Relaxed point defects in MgAlBO4 (P1)

Each is one defect in a periodic cell, named by the atoms that it adds and removes. Nearby atoms may have rearranged, and its site needn't be the most stable one. Unless it was free, the lattice is the bulk crystal's, which may come from another functional.

N in place of one O atom (Al32B32Mg32NO127, charge -1), relaxed in r2SCAN:
224
Lattice="8.6736 0.013 5.6514 8.6849 -0.0004 -5.6686 0.0143 19.6426 0.0232" pbc="T T T"
Al 8.696 9.796 -5.648
O 7.556 0.873 -4.264
B 10.449 0.925 -4.278
Al 8.677 2.775 -4.276
O 9.737 4.255 -4.191
O 7.64 5.715 -4.158
B 9.05 5.818 -4.204
Mg 6.577 7.57 -4.225
O 9.758 9.271 -4.227
O 7.569 10.614 -4.228
B 10.467 10.673 -4.232
Mg 8.627 12.513 -4.233
O 9.788 14.193 -4.24
O 7.632 15.543 -4.239
B 9.072 15.604 -4.239
Mg 6.557 17.459 -4.248
O 9.768 19.156 -4.245
O 5.44 1.546 -3.085
O 9.755 1.572 -3.131
O 5.406 6.345 -2.995
O 9.744 6.347 -3.003
O 5.499 11.291 -3.028
O 9.838 11.294 -3.033
O 5.36 16.22 -3.036
O 9.696 16.214 -3.041
Al 10.881 4.864 -2.851
Al 8.681 0.034 -2.836
Al 12.971 0.055 -2.82
Al 6.539 4.861 -2.845
Al 4.354 9.804 -2.806
Al 8.693 9.807 -2.81
Al 13.032 9.811 -2.815
Al 6.512 14.745 -2.818
Al 10.85 14.743 -2.823
O 7.705 3.316 -2.728
O 12.05 3.348 -2.74
O 7.54 8.349 -2.596
O 11.88 8.354 -2.601
O 7.662 13.282 -2.604
O 12.001 13.278 -2.609
O 7.52 18.215 -2.618
O 11.876 18.169 -2.639
O 5.452 4.005 -1.499
O 9.791 4.004 -1.505
O 14.131 4.014 -1.511
O 3.36 5.324 -1.491
O 7.701 5.325 -1.497
O 12.036 5.344 -1.501
O 3.255 0.575 -1.432
O 7.593 0.583 -1.437
N 11.913 0.598 -1.441
Mg 6.467 2.242 -1.431
Mg 10.831 2.234 -1.435
Mg 15.126 2.237 -1.44
B 4.039 3.992 -1.444
B 8.381 3.993 -1.448
B 12.716 4.01 -1.45
Mg 4.394 7.05 -1.387
Mg 8.734 7.053 -1.392
Mg 13.075 7.058 -1.396
B 2.569 8.947 -1.395
B 6.908 8.95 -1.399
O 5.471 9.031 -1.399
O 9.81 9.034 -1.404
B 11.248 8.954 -1.403
O 14.149 9.038 -1.408
O 3.296 10.376 -1.395
O 7.635 10.379 -1.399
O 11.975 10.382 -1.404
Mg 6.461 12.013 -1.399
Mg 10.8 12.015 -1.403
Mg 15.139 12.018 -1.407
B 3.95 13.879 -1.4
B 8.289 13.886 -1.405
B 12.626 13.885 -1.409
O 5.389 13.956 -1.401
O 9.727 13.955 -1.407
O 14.067 13.954 -1.41
O 3.226 15.302 -1.401
O 7.568 15.311 -1.405
O 11.907 15.298 -1.41
Mg 4.392 16.954 -1.406
Mg 8.749 16.97 -1.41
Mg 13.046 16.98 -1.415
B 2.569 18.82 -1.405
B 6.903 18.826 -1.41
O 5.459 18.911 -1.409
O 9.772 18.882 -1.412
B 11.272 18.903 -1.415
O 14.179 18.863 -1.417
O 3.476 3.282 -0.216
O 7.81 3.286 -0.22
O 12.159 3.324 -0.212
O 16.491 3.287 -0.23
O 3.186 8.349 -0.197
O 7.526 8.352 -0.201
O 11.866 8.356 -0.205
O 16.205 8.358 -0.21
O 3.323 13.277 -0.2
O 7.661 13.285 -0.204
O 12 13.281 -0.206
O 16.341 13.288 -0.212
O 3.192 18.212 -0.2
O 7.52 18.22 -0.201
O 11.876 18.173 -0.189
O 16.235 18.21 -0.208
Al 12.97 0.06 -0.062
Al 4.317 0.047 -0.012
Al 8.681 0.039 -0.036
Mg 2.189 4.891 0.006
Mg 6.53 4.895 0
Mg 10.868 4.9 -0.004
Mg 15.206 4.896 -0.007
Al 4.351 9.8 0.016
Al 8.691 9.803 0.012
Al 13.029 9.807 0.008
Al 2.169 14.739 0.014
Al 6.509 14.748 0.01
Al 10.847 14.747 0.004
Al 15.184 14.75 0
O 1.098 1.55 0.22
O 5.452 1.549 0.221
O 14.139 1.579 0.247
O 1.154 11.287 0.235
O 5.494 11.291 0.231
O 9.833 11.293 0.227
O 14.173 11.297 0.223
O 1.022 16.216 0.229
O 5.355 16.223 0.226
O 9.692 16.218 0.222
O 14.036 16.221 0.214
O 9.769 1.576 0.26
O 0.94 6.434 0.298
O 5.284 6.438 0.294
O 9.619 6.44 0.293
O 13.961 6.442 0.288
O 3.207 0.913 1.356
B 6.101 0.914 1.398
O 7.55 0.88 1.397
B 10.443 0.932 1.409
O 11.885 0.918 1.436
B 14.78 0.921 1.392
Al 4.331 2.774 1.396
Al 8.672 2.781 1.381
Al 13.012 2.782 1.369
Mg 2.232 7.575 1.439
Mg 6.572 7.577 1.436
Mg 10.912 7.581 1.431
O 5.414 9.275 1.438
O 9.753 9.277 1.434
O 14.093 9.281 1.429
O 3.224 10.618 1.435
O 7.564 10.621 1.431
O 11.903 10.624 1.427
B 6.122 10.676 1.433
B 10.462 10.679 1.429
B 14.802 10.682 1.425
Mg 4.283 12.517 1.432
Mg 8.621 12.52 1.426
Mg 12.962 12.524 1.423
O 5.445 14.198 1.424
O 9.783 14.2 1.423
O 14.124 14.204 1.421
O 3.288 15.537 1.425
O 7.627 15.55 1.425
O 11.967 15.544 1.42
B 4.727 15.607 1.429
B 9.067 15.611 1.421
B 13.406 15.613 1.413
Mg 2.234 17.455 1.44
Mg 6.552 17.465 1.43
Mg 10.913 17.462 1.401
O 5.408 19.163 1.431
O 9.762 19.163 1.422
O 14.086 19.17 1.406
O 5.394 4.258 1.472
O 9.733 4.26 1.474
O 14.074 4.264 1.473
O 3.295 5.726 1.503
O 7.635 5.721 1.505
O 11.974 5.729 1.503
B 4.705 5.823 1.459
B 9.044 5.825 1.459
B 13.384 5.828 1.455
O 5.442 1.573 2.54
O 9.758 1.559 2.578
O 5.494 11.297 2.632
O 9.833 11.301 2.628
O 5.356 16.217 2.627
O 9.7 16.226 2.621
O 5.399 6.351 2.662
O 9.738 6.354 2.661
Al 8.656 0.044 2.811
Al 12.991 0.055 2.8
Al 6.53 4.865 2.814
Al 10.874 4.87 2.81
Al 6.502 14.747 2.844
Al 10.846 14.748 2.836
O 7.701 3.319 2.932
O 12.044 3.327 2.93
Al 8.688 9.814 2.85
O 7.551 18.206 3.041
O 11.865 18.222 3.041
O 7.534 8.355 3.064
O 11.874 8.359 3.06
O 7.657 13.285 3.056
O 11.998 13.287 3.053
O 7.589 0.579 4.223
Mg 10.803 2.252 4.224
B 8.371 3.997 4.211
O 9.786 4.011 4.156
O 7.693 5.328 4.163
O 9.802 18.918 4.248
Mg 8.725 7.057 4.268
B 6.902 8.957 4.261
O 9.804 9.041 4.256
O 7.629 10.385 4.26
Mg 10.794 12.021 4.257
B 8.283 13.889 4.255
O 9.722 13.962 4.254
O 7.561 15.311 4.255
Mg 8.737 16.955 4.25
B 6.909 18.804 4.25
Al 8.655 0.05 5.637

N in place of one O atom (Al32B32Mg32NO127, charge +1, atomic moments summing to 1.4 μB), loosely relaxed in r2SCAN:
224
Lattice="8.6736 0.013 5.6514 8.6849 -0.0004 -5.6686 0.0143 19.6426 0.0232" pbc="T T T"
Al 8.691 9.792 -5.646
O 7.571 0.906 -4.266
B 10.463 0.919 -4.267
Al 8.649 2.744 -4.277
O 9.713 4.284 -4.191
Mg 6.557 7.588 -4.216
O 9.749 9.242 -4.225
O 7.565 10.599 -4.228
B 10.463 10.672 -4.231
Mg 8.62 12.514 -4.233
O 9.78 14.204 -4.238
O 7.629 15.552 -4.237
B 9.069 15.609 -4.238
Mg 6.578 17.436 -4.239
O 9.776 19.163 -4.244
O 7.617 5.683 -4.121
B 9.012 5.716 -4.106
Mg 11.015 7.659 -4.142
O 5.445 1.549 -3.098
O 9.785 1.564 -3.108
O 5.397 6.331 -2.989
O 9.752 6.357 -3.021
O 5.494 11.288 -3.022
O 9.832 11.281 -3.035
O 5.36 16.228 -3.035
O 9.699 16.23 -3.04
Al 8.68 0.037 -2.843
Al 6.508 4.84 -2.827
Al 10.903 4.866 -2.834
Al 4.344 9.807 -2.803
Al 8.682 9.805 -2.81
Al 13.035 9.832 -2.801
Al 6.502 14.739 -2.816
Al 10.842 14.742 -2.821
O 7.714 3.307 -2.727
O 12.049 3.325 -2.748
O 7.533 8.338 -2.591
O 11.901 8.358 -2.564
O 7.656 13.281 -2.605
O 11.995 13.284 -2.608
O 7.541 18.224 -2.619
O 11.878 18.225 -2.621
B 4.053 3.968 -1.464
O 5.462 3.985 -1.498
B 8.385 3.995 -1.45
O 9.801 4.012 -1.519
B 12.73 4.002 -1.453
O 14.142 4.009 -1.517
O 3.369 5.3 -1.487
O 7.705 5.321 -1.504
O 12.054 5.335 -1.503
O 3.271 0.581 -1.434
O 7.611 0.588 -1.438
O 11.949 0.593 -1.444
Mg 6.48 2.233 -1.428
Mg 10.815 2.245 -1.436
Mg 15.154 2.248 -1.44
Mg 4.388 7.061 -1.393
Mg 8.719 7.078 -1.376
Mg 13.089 7.081 -1.377
B 2.553 8.943 -1.399
O 5.458 9.024 -1.393
B 6.898 8.952 -1.395
O 9.807 9.027 -1.399
B 11.247 8.968 -1.378
O 14.145 9.04 -1.395
O 3.276 10.358 -1.39
O 7.623 10.371 -1.401
O 11.966 10.386 -1.391
Mg 6.453 12.014 -1.397
Mg 10.789 12.021 -1.401
Mg 15.131 12.027 -1.4
B 3.942 13.879 -1.399
B 8.282 13.883 -1.406
B 12.621 13.885 -1.408
O 5.38 13.96 -1.401
O 9.72 13.962 -1.407
O 14.06 13.965 -1.409
O 3.217 15.306 -1.4
O 7.556 15.31 -1.406
O 11.896 15.313 -1.41
Mg 4.39 16.932 -1.406
Mg 8.73 16.937 -1.41
Mg 13.069 16.94 -1.414
B 2.58 18.822 -1.407
B 6.919 18.827 -1.411
B 11.258 18.831 -1.416
O 5.477 18.92 -1.409
O 9.816 18.927 -1.415
O 14.155 18.93 -1.418
O 3.498 3.236 -0.225
O 7.826 3.284 -0.222
O 12.164 3.286 -0.238
O 16.497 3.295 -0.227
O 3.161 8.329 -0.192
O 16.216 8.33 -0.225
O 7.518 8.351 -0.198
O 11.865 8.362 -0.188
O 3.314 13.281 -0.197
O 7.654 13.286 -0.204
O 11.994 13.289 -0.206
O 16.335 13.291 -0.21
O 3.2 18.221 -0.199
O 7.539 18.226 -0.204
O 11.878 18.231 -0.208
O 16.219 18.237 -0.211
Al 4.339 0.035 -0.025
Al 8.677 0.042 -0.03
Al 13.017 0.046 -0.035
Mg 2.274 4.765 0.013
Mg 6.538 4.897 0.001
Mg 10.879 4.899 -0.005
Mg 15.196 4.896 -0.007
Al 4.34 9.805 0.019
Al 8.681 9.812 0.014
Al 13.021 9.822 0.024
Al 2.16 14.74 0.012
Al 6.5 14.743 0.008
Al 10.84 14.747 0.004
Al 15.18 14.75 0.001
O 5.465 1.549 0.237
O 1.119 1.563 0.238
O 9.798 1.559 0.228
O 14.135 1.563 0.225
O 1.148 11.273 0.236
O 5.481 11.293 0.232
O 9.826 11.296 0.228
O 14.17 11.3 0.23
O 1.015 16.228 0.23
O 5.355 16.231 0.225
O 9.695 16.235 0.22
O 14.034 16.238 0.216
N 0.78 6.391 0.26
O 5.273 6.428 0.286
O 9.622 6.426 0.274
O 13.966 6.436 0.294
O 3.226 0.895 1.4
B 6.12 0.91 1.4
O 7.566 0.896 1.397
B 10.455 0.921 1.391
O 11.904 0.905 1.389
B 14.792 0.926 1.39
Al 4.356 2.757 1.39
Al 8.681 2.783 1.38
Al 13.015 2.776 1.37
B 4.707 5.819 1.448
B 9.049 5.817 1.436
Mg 6.549 7.597 1.415
Mg 10.908 7.598 1.423
O 5.397 9.276 1.442
O 9.74 9.282 1.436
O 14.085 9.278 1.434
O 3.215 10.604 1.441
O 7.552 10.631 1.429
O 11.895 10.625 1.436
B 6.112 10.686 1.431
B 10.455 10.687 1.43
B 14.797 10.684 1.431
Mg 4.276 12.526 1.431
Mg 8.616 12.533 1.423
Mg 12.956 12.529 1.426
O 5.435 14.21 1.427
O 9.775 14.214 1.422
O 14.114 14.216 1.418
O 3.284 15.557 1.428
B 4.724 15.613 1.426
O 7.624 15.56 1.423
B 9.064 15.617 1.421
O 11.963 15.563 1.419
B 13.403 15.62 1.417
Mg 2.232 17.439 1.425
Mg 6.573 17.441 1.421
Mg 10.912 17.446 1.416
O 5.431 19.157 1.424
O 9.771 19.164 1.417
O 14.113 19.168 1.412
O 14.075 4.243 1.468
O 5.386 4.258 1.47
O 9.744 4.25 1.469
O 3.268 5.73 1.482
O 7.637 5.721 1.505
O 11.976 5.716 1.498
B 13.382 5.831 1.457
O 5.441 1.559 2.56
O 9.776 1.563 2.553
O 9.748 6.346 2.633
O 5.488 11.304 2.634
O 9.823 11.311 2.628
O 5.354 16.234 2.626
O 9.693 16.238 2.621
O 5.385 6.348 2.654
Al 4.331 0.038 2.82
Al 8.671 0.043 2.813
Al 13.013 0.045 2.81
Al 6.534 4.874 2.809
Al 10.884 4.872 2.803
Al 8.669 9.849 2.837
Al 6.497 14.746 2.845
Al 10.837 14.749 2.84
O 7.714 3.332 2.94
O 12.049 3.314 2.927
O 7.504 8.383 3.036
O 7.534 18.23 3.045
O 11.874 18.23 3.038
O 11.866 8.349 3.063
O 7.651 13.288 3.057
O 11.99 13.291 3.053
Mg 8.678 7.135 4.076
O 7.604 0.599 4.221
Mg 10.806 2.232 4.205
B 8.38 4.003 4.214
O 9.797 4.019 4.173
O 7.711 5.344 4.176
O 9.785 9.03 4.241
B 6.912 18.836 4.249
O 9.811 18.934 4.247
B 6.891 8.973 4.256
O 7.615 10.379 4.27
Mg 10.788 12.024 4.258
B 8.277 13.89 4.256
O 9.715 13.969 4.255
O 7.551 15.316 4.256
Mg 8.723 16.944 4.25
Al 8.673 0.05 5.627

N in place of one O atom (Al32B32Mg32NO127, atomic moments summing to 0.7 μB), relaxed in r2SCAN:
224
Lattice="8.6736 0.013 5.6514 8.6849 -0.0004 -5.6686 0.0143 19.6426 0.0232" pbc="T T T"
O 7.556 0.877 -4.264
B 10.45 0.91 -4.265
Al 8.689 2.792 -4.278
O 9.761 4.242 -4.19
O 7.648 5.713 -4.158
B 9.054 5.835 -4.203
Mg 6.577 7.582 -4.226
O 9.721 9.272 -4.228
O 7.55 10.612 -4.229
B 10.408 10.687 -4.233
Mg 8.596 12.52 -4.234
O 9.771 14.207 -4.238
O 7.621 15.557 -4.238
B 9.062 15.611 -4.239
Mg 6.567 17.442 -4.24
O 9.76 19.149 -4.242
O 5.438 1.545 -3.098
O 9.778 1.549 -3.102
O 5.41 6.341 -2.998
O 9.75 6.347 -3.003
O 5.487 11.292 -3.029
O 9.781 11.316 -3.029
O 5.35 16.227 -3.036
O 9.693 16.23 -3.041
Al 13.003 0.045 -2.853
Al 10.887 4.869 -2.855
Al 8.663 0.041 -2.849
Al 6.547 4.864 -2.85
Al 4.345 9.801 -2.812
Al 8.67 9.814 -2.805
Al 13.042 9.811 -2.809
Al 6.495 14.744 -2.816
Al 10.834 14.739 -2.823
O 7.718 3.31 -2.73
O 12.057 3.312 -2.734
O 7.534 8.344 -2.594
O 11.88 8.339 -2.595
O 7.645 13.291 -2.604
O 11.996 13.282 -2.62
O 7.528 18.22 -2.615
O 11.868 18.223 -2.619
O 5.461 4 -1.501
B 8.388 3.997 -1.45
O 9.801 4.004 -1.506
B 12.728 3.998 -1.455
O 14.14 4.007 -1.51
O 3.37 5.316 -1.495
O 7.709 5.321 -1.499
O 12.049 5.322 -1.504
O 3.257 0.581 -1.433
O 7.596 0.585 -1.438
O 11.936 0.588 -1.441
Mg 6.473 2.25 -1.431
Mg 10.812 2.253 -1.436
Mg 15.152 2.256 -1.439
B 4.049 3.992 -1.446
Mg 4.397 7.056 -1.39
Mg 8.739 7.064 -1.393
Mg 13.076 7.062 -1.395
B 2.566 8.948 -1.398
B 6.903 8.945 -1.395
O 5.466 9.025 -1.399
O 9.806 9.036 -1.407
B 11.246 8.955 -1.402
O 14.145 9.031 -1.411
O 3.292 10.365 -1.413
O 7.62 10.375 -1.393
O 11.971 10.372 -1.389
Mg 6.454 12.01 -1.404
Mg 10.792 11.998 -1.413
Mg 15.134 12.016 -1.404
B 3.938 13.879 -1.397
B 8.278 13.887 -1.406
B 12.618 13.884 -1.414
O 5.376 13.965 -1.397
O 9.715 13.966 -1.41
O 14.055 13.971 -1.416
O 3.211 15.305 -1.396
O 7.551 15.32 -1.408
O 11.89 15.312 -1.416
Mg 4.381 16.942 -1.407
Mg 8.727 16.948 -1.411
Mg 13.06 16.948 -1.415
B 2.565 18.825 -1.406
B 6.905 18.828 -1.411
B 11.245 18.831 -1.415
O 5.462 18.918 -1.409
O 9.802 18.92 -1.413
O 14.141 18.924 -1.417
O 3.483 3.277 -0.216
O 7.823 3.28 -0.221
O 12.163 3.282 -0.225
O 16.503 3.287 -0.229
O 3.186 8.335 -0.205
O 7.53 8.346 -0.203
O 11.863 8.344 -0.207
O 16.199 8.354 -0.214
O 3.316 13.279 -0.188
O 7.653 13.295 -0.203
O 11.99 13.287 -0.215
O 16.324 13.3 -0.213
O 3.189 18.221 -0.2
O 7.529 18.225 -0.205
O 11.868 18.227 -0.21
O 16.207 18.23 -0.213
Al 4.323 0.044 -0.02
Al 8.663 0.047 -0.025
Al 13.003 0.049 -0.028
Mg 2.197 4.9 0.004
Mg 6.536 4.901 0
Mg 10.876 4.904 -0.005
Mg 15.217 4.908 -0.009
Al 4.359 9.8 0.009
Al 8.689 9.805 0.01
Al 13.021 9.804 0.012
Al 17.346 9.817 -0.004
Al 2.153 14.737 0.013
Al 10.835 14.743 -0.001
Al 6.503 14.756 0.005
Al 15.171 14.754 -0.002
O 1.111 1.547 0.239
O 5.451 1.55 0.234
O 9.79 1.553 0.23
O 14.13 1.555 0.226
O 1.097 11.309 0.23
O 5.497 11.302 0.232
O 9.828 11.298 0.226
O 14.161 11.298 0.222
O 1.01 16.228 0.229
O 5.35 16.24 0.224
O 9.692 16.234 0.219
O 14.024 16.237 0.216
O 0.946 6.435 0.299
O 5.287 6.437 0.295
O 9.625 6.438 0.29
O 13.965 6.442 0.286
O 3.211 0.88 1.4
B 6.104 0.914 1.4
O 7.551 0.884 1.395
B 10.444 0.916 1.395
O 11.89 0.886 1.391
B 14.784 0.919 1.391
Al 4.343 2.795 1.386
Al 8.682 2.797 1.382
Al 13.022 2.8 1.378
Mg 2.23 7.592 1.438
Mg 6.582 7.584 1.434
Mg 10.911 7.591 1.43
O 5.452 9.274 1.437
O 9.75 9.279 1.432
O 14.083 9.278 1.428
N 3.189 10.495 1.434
O 7.568 10.628 1.43
O 11.897 10.625 1.426
B 6.126 10.667 1.432
B 10.457 10.682 1.427
B 14.788 10.683 1.423
Mg 8.615 12.517 1.426
Mg 12.948 12.518 1.422
Mg 4.347 12.564 1.431
O 5.445 14.226 1.426
O 9.771 14.213 1.421
O 14.108 14.216 1.418
O 3.281 15.557 1.427
B 4.721 15.625 1.425
O 7.622 15.569 1.422
B 9.062 15.618 1.421
O 11.955 15.56 1.418
B 13.395 15.618 1.416
Mg 2.222 17.445 1.425
Mg 6.566 17.455 1.421
Mg 10.903 17.451 1.416
O 5.415 19.153 1.423
O 9.754 19.155 1.418
O 14.094 19.158 1.414
O 5.416 4.244 1.474
O 9.755 4.247 1.469
O 14.095 4.25 1.465
O 3.303 5.719 1.506
O 7.643 5.717 1.502
O 11.982 5.72 1.497
B 4.708 5.841 1.462
B 9.049 5.838 1.457
B 13.388 5.842 1.453
O 5.433 1.553 2.562
O 9.772 1.555 2.558
O 5.497 11.308 2.629
O 9.828 11.306 2.626
O 5.349 16.243 2.625
O 9.691 16.236 2.621
O 5.405 6.349 2.663
O 9.744 6.351 2.658
Al 8.658 0.048 2.812
Al 12.997 0.051 2.807
Al 6.541 4.871 2.81
Al 10.881 4.873 2.806
Al 8.686 9.816 2.849
Al 10.831 14.746 2.842
Al 6.5 14.759 2.845
O 7.712 3.316 2.931
O 12.052 3.318 2.926
O 7.524 18.227 3.046
O 11.862 18.229 3.041
O 7.538 8.349 3.064
O 11.872 8.348 3.057
O 7.649 13.299 3.055
O 11.986 13.291 3.058
O 7.591 0.592 4.223
Mg 10.807 2.26 4.225
B 8.383 4.003 4.21
O 9.795 4.011 4.155
O 7.703 5.327 4.161
B 6.899 18.835 4.25
O 9.796 18.927 4.248
Mg 8.733 7.07 4.267
B 6.897 8.951 4.255
O 9.8 9.043 4.256
O 7.615 10.382 4.251
Mg 10.787 12.004 4.265
B 8.272 13.894 4.256
O 9.71 13.972 4.256
O 7.546 15.326 4.256
Mg 8.721 16.954 4.25
Al 8.657 0.054 5.636

N in place of one O atom (Al32B32Mg32NO127, charge +3), loosely relaxed in r2SCAN:
224
Lattice="8.6736 0.013 5.6514 8.6849 -0.0004 -5.6686 0.0143 19.6426 0.0232" pbc="T T T"
O 7.561 0.904 -4.274
B 10.452 0.918 -4.273
Al 8.645 2.734 -4.293
O 9.692 4.251 -4.202
O 7.616 5.667 -4.18
B 9.02 5.72 -4.223
Mg 10.736 7.448 -4.211
Mg 6.594 7.505 -4.243
O 9.501 9.141 -4.182
O 7.543 10.638 -4.231
Mg 8.666 12.551 -4.21
O 9.829 14.197 -4.231
O 7.664 15.548 -4.232
B 9.1 15.622 -4.234
Mg 6.587 17.468 -4.241
O 9.77 19.159 -4.249
B 10.273 10.442 -4.116
O 5.431 1.559 -3.108
O 9.773 1.558 -3.114
O 5.415 6.311 -3.038
O 9.696 6.306 -2.997
O 9.804 11.196 -2.983
O 5.488 11.265 -3.021
O 5.389 16.229 -3.031
O 9.729 16.232 -3.037
Al 8.674 0.041 -2.851
Al 6.528 4.807 -2.863
Al 4.398 9.787 -2.854
O 12.021 3.315 -2.751
Al 10.843 4.824 -2.847
O 11.704 8.658 -2.817
Al 8.545 9.797 -2.773
Al 6.545 14.768 -2.819
Al 10.879 14.768 -2.821
O 7.686 3.292 -2.74
O 7.491 8.305 -2.555
O 7.691 13.281 -2.6
O 12.02 13.275 -2.611
O 7.544 18.222 -2.621
O 11.885 18.224 -2.625
Mg 15.132 2.232 -1.455
B 4.012 3.962 -1.465
O 5.424 4 -1.514
B 8.351 3.969 -1.453
O 9.764 3.986 -1.515
B 12.693 3.976 -1.471
O 14.104 4.006 -1.534
O 3.323 5.311 -1.507
O 7.663 5.304 -1.508
O 12.005 5.322 -1.514
Mg 4.464 6.888 -1.492
O 3.263 0.585 -1.44
O 7.605 0.588 -1.445
O 11.944 0.59 -1.449
Mg 6.452 2.225 -1.439
Mg 10.79 2.224 -1.445
Mg 8.697 6.984 -1.388
O 5.438 8.934 -1.405
B 6.908 8.888 -1.364
O 14.152 9.014 -1.411
O 9.765 9.104 -1.382
B 11.174 9.127 -1.387
O 3.3 10.317 -1.411
O 7.54 10.36 -1.363
O 11.999 10.43 -1.401
Mg 2.124 12.066 -1.364
Mg 6.471 12.096 -1.419
Mg 10.791 12.081 -1.38
Mg 15.165 12.103 -1.37
B 3.98 13.892 -1.395
B 8.318 13.9 -1.399
B 12.657 13.9 -1.4
O 5.418 13.956 -1.392
O 9.757 13.954 -1.404
O 14.098 13.965 -1.407
O 3.265 15.292 -1.391
O 7.609 15.313 -1.409
O 11.943 15.304 -1.41
Mg 4.416 16.967 -1.408
Mg 8.762 16.975 -1.41
Mg 13.097 16.973 -1.411
B 2.58 18.828 -1.412
B 6.919 18.833 -1.417
B 11.259 18.833 -1.421
O 5.476 18.925 -1.414
O 9.816 18.923 -1.419
O 14.154 18.93 -1.425
Mg 13.119 6.938 -1.346
O 11.851 8.339 -0.381
O 16.476 3.271 -0.252
O 3.451 3.271 -0.233
O 7.788 3.275 -0.228
O 12.135 3.277 -0.246
O 7.519 8.345 -0.171
O 16.193 8.334 -0.24
O 3.347 13.27 -0.18
O 7.685 13.294 -0.198
O 12.025 13.289 -0.204
O 16.383 13.284 -0.197
O 3.205 18.222 -0.205
O 7.545 18.228 -0.21
O 11.885 18.229 -0.213
O 16.222 18.232 -0.217
Al 4.628 9.784 -0.084
Al 4.331 0.049 -0.03
Al 8.672 0.051 -0.035
Al 13.014 0.051 -0.04
Mg 2.164 4.844 -0.014
Mg 15.196 4.846 -0.026
Mg 6.497 4.878 -0.013
Mg 10.843 4.859 -0.018
Al 8.673 9.826 0.023
Al 13.026 9.8 0.023
Al 17.29 9.802 0.011
Al 2.199 14.765 0.026
Al 6.559 14.794 0.012
Al 10.882 14.772 0.014
Al 15.222 14.772 0.014
O 1.106 1.557 0.232
O 5.443 1.572 0.229
O 9.785 1.566 0.223
O 14.123 1.569 0.218
O 5.443 11.342 0.244
O 9.854 11.291 0.244
O 14.158 11.286 0.22
O 1.046 16.227 0.233
O 9.73 16.239 0.223
O 14.063 16.237 0.22
O 5.39 16.255 0.225
O 0.91 6.391 0.27
O 9.594 6.41 0.267
O 13.97 6.411 0.278
O 5.215 6.495 0.28
O 1.262 11.143 0.32
O 3.198 8.942 0.625
O 3.215 0.903 1.391
B 6.105 0.932 1.392
O 7.554 0.91 1.388
B 10.445 0.929 1.387
O 11.895 0.917 1.383
B 14.784 0.932 1.383
Al 4.31 2.767 1.371
Al 8.642 2.757 1.37
Al 12.98 2.753 1.363
O 14.027 4.257 1.448
B 9.021 5.777 1.438
B 13.38 5.761 1.426
Mg 6.589 7.537 1.445
Mg 10.858 7.518 1.365
O 14.097 9.238 1.411
O 9.736 9.264 1.44
O 11.905 10.533 1.432
O 7.585 10.711 1.428
B 10.461 10.662 1.432
B 14.79 10.702 1.41
B 6.163 10.751 1.447
Mg 8.665 12.584 1.432
Mg 12.981 12.576 1.425
Mg 4.376 12.722 1.445
O 9.823 14.217 1.428
O 14.161 14.211 1.424
O 5.517 14.254 1.432
O 3.328 15.555 1.431
O 7.666 15.575 1.429
B 9.104 15.638 1.428
O 11.998 15.556 1.425
B 13.435 15.631 1.422
B 4.767 15.66 1.43
Mg 2.243 17.472 1.423
Mg 6.589 17.492 1.419
Mg 10.926 17.479 1.415
O 5.427 19.174 1.416
O 9.767 19.169 1.411
O 14.106 19.172 1.408
O 5.325 4.31 1.457
O 9.686 4.264 1.457
O 7.6 5.714 1.487
O 11.96 5.733 1.477
O 3.243 5.753 1.5
B 4.66 5.825 1.45
O 5.542 9.354 1.466
N 3.024 9.79 1.727
O 5.423 1.576 2.55
O 9.765 1.568 2.547
O 9.717 6.348 2.634
O 5.359 6.385 2.65
O 5.502 11.391 2.624
O 9.731 16.239 2.63
O 5.392 16.257 2.632
O 9.865 11.272 2.654
Al 4.326 0.05 2.81
Al 8.668 0.05 2.808
Al 13.008 0.053 2.805
Al 10.84 4.849 2.795
Al 6.501 4.851 2.8
Al 8.633 9.858 2.818
Al 10.88 14.768 2.839
O 7.673 3.316 2.911
O 12.018 3.321 2.916
Al 6.559 14.795 2.853
O 7.542 8.37 3.049
Al 4.579 9.88 2.96
O 7.542 18.229 3.041
O 11.881 18.231 3.035
O 11.845 8.331 3.147
O 7.692 13.3 3.066
O 12.021 13.277 3.068
B 11.122 9.198 3.947
O 9.761 4.002 4.133
O 7.66 5.317 4.143
O 7.598 0.594 4.216
Mg 10.781 2.233 4.211
B 8.348 3.979 4.186
Mg 8.701 6.992 4.235
B 6.92 8.929 4.249
B 6.913 18.838 4.243
O 9.81 18.929 4.241
O 9.817 9.059 4.262
O 7.61 10.397 4.258
B 8.319 13.905 4.266
O 9.759 13.952 4.27
O 7.608 15.316 4.274
Mg 8.757 16.981 4.253
Al 8.667 0.053 5.624
